Relaxed surfaces of CdMg2F6 (Pbcn)

Miller indices refer to the conventional cell with roughly a = 14.7 Å, b = 5.6 Å, c = 5.2 Å. A slab's termination, or an adsorbate's site, needn't be the most stable one. Unless it was free, the lattice is the bulk crystal's, which may come from another functional.

A (211) slab (16 Cd, 96 F and 32 Mg atoms), relaxed in r2SCAN+rVV10:
144
Lattice="7.6141 0 0 -0.5129 16.3403 0 0 0 28.5699" pbc="T T F"
F 5.544 10.944 7.038
F 5.814 8.047 7.655
Cd 7.058 12.154 7.811
Mg 4.576 9.476 7.938
F 2.787 10.252 7.866
F 4.887 5.375 8.134
F 2.006 5.303 8.239
F 3.264 2.436 8.429
F 1.583 0.054 8.524
F 3.144 7.916 8.482
F 0.992 13.322 8.525
Mg 6.38 6.551 8.716
Mg 1.558 9.04 8.698
F 0.096 10.295 8.787
F 7.225 2.104 9.014
F 5.766 15.499 9.114
Cd 1.389 3.484 9.174
F 7.124 4.824 9.176
Mg 3.407 6.133 9.208
Cd 5.352 3.398 9.327
F 0.352 7.581 9.348
Mg 3.163 0.736 9.389
Mg 0.098 0.307 9.723
F 4.972 10.03 9.732
F 6.024 12.715 9.652
F 3.062 15.216 9.865
Mg 4.753 14.147 9.974
F 3.349 12.755 10.064
F 5.084 6.908 10.161
F 4.734 1.463 10.286
F 3.608 4.454 10.278
Mg 1.667 13.813 10.292
F 1.773 1.456 10.567
F 1.746 9.351 10.601
Cd 6.807 10.831 10.825
F 0.24 15.008 10.881
F 2.341 6.504 10.951
Cd 3.373 10.79 11.077
F 0.943 12.132 11.172
Mg 0.877 7.699 11.342
F 1.219 3.944 11.388
F 6.042 3.676 11.541
F 7.059 0.684 11.613
F 6.838 8.802 11.683
F 5.073 14.568 11.807
F 7.127 6.343 11.91
Mg 2.867 4.877 12.039
Mg 5.397 7.437 11.985
F 4.068 8.836 12.119
F 5.191 11.66 12.078
F 2.286 13.902 12.379
F 3.642 0.331 12.547
Cd 5.322 1.8 12.488
Mg 7.409 4.545 12.598
Mg 6.812 15.296 12.581
F 3.491 3.171 12.698
Cd 1.824 1.711 12.76
F 4.313 5.945 12.793
F 1.424 8.219 13.124
F 2.578 11.07 13.103
Mg 1.209 12.432 13.184
Mg 3.712 14.957 13.213
F 7.103 13.484 13.275
F -0.204 10.992 13.397
F 0.022 2.779 13.537
F 1.522 5.226 13.508
F 0.588 16.147 13.613
F 5.385 15.944 13.85
Mg 5.766 12.102 13.86
F 5.661 7.692 13.958
Cd 3.24 9.119 14.146
F 6.354 4.793 14.293
F 4.298 13.313 14.277
Cd -0.203 8.987 14.423
F 4.991 10.414 14.612
F 5.267 2.162 14.72
Mg 4.886 6.004 14.71
F 2.45 1.959 14.957
F 3.016 15.327 15.033
F 1.516 12.88 15.062
F 3.242 7.114 15.173
F 3.549 4.622 15.295
Mg 6.94 3.149 15.357
Mg 1.829 5.674 15.385
F 1.613 9.887 15.446
F 0.46 7.037 15.467
Cd 1.727 0.055 15.81
F 6.338 12.161 15.777
F -0.454 14.935 15.872
F 7.522 1.435 16.023
Mg 3.84 2.811 15.989
Mg 3.243 13.561 15.971
Cd 5.33 16.306 16.082
F 0.751 4.204 16.191
F 5.461 6.446 16.492
F 6.583 9.27 16.451
Mg 0.171 13.229 16.531
Mg 5.255 10.669 16.585
F 3.525 11.763 16.66
F 5.579 3.538 16.763
F 3.814 9.304 16.887
F 4.106 1.082 16.957
F 4.609 14.43 17.029
Mg 2.16 10.407 17.227
F 1.819 14.162 17.182
F 2.094 5.974 17.398
Cd 7.279 7.316 17.493
F 0.696 11.602 17.619
F 2.798 3.099 17.689
Cd 3.845 7.275 17.744
F 1.777 0.31 18.003
F 1.292 8.755 17.969
F 6.431 0.303 18.284
Mg 1.371 4.293 18.278
F 7.043 13.652 18.292
F 5.567 11.199 18.409
F 7.303 5.351 18.506
Mg 5.899 3.959 18.596
F -0.025 2.891 18.705
Mg 3.453 1.459 18.847
F 5.68 8.076 18.838
F 4.628 5.391 18.918
Mg 0.387 1.03 19.181
F 2.686 10.525 19.222
Cd 5.3 14.708 19.243
Mg -0.37 11.973 19.362
F 3.528 13.282 19.394
Cd 1.649 14.623 19.396
F 4.886 2.607 19.456
F 3.427 16.002 19.556
F 2.942 7.811 19.783
Mg 1.479 9.066 19.872
Mg 4.272 11.555 19.854
F 1.968 1.712 20.046
F 2.046 4.784 20.045
F -0.107 10.19 20.088
F -0.226 15.67 20.141
F 1.032 12.803 20.331
F 5.765 12.731 20.436
Mg 6.076 8.63 20.632
F 0.251 7.854 20.703
Cd 3.594 5.952 20.759
F 4.837 10.059 20.915
F 5.108 7.163 21.532
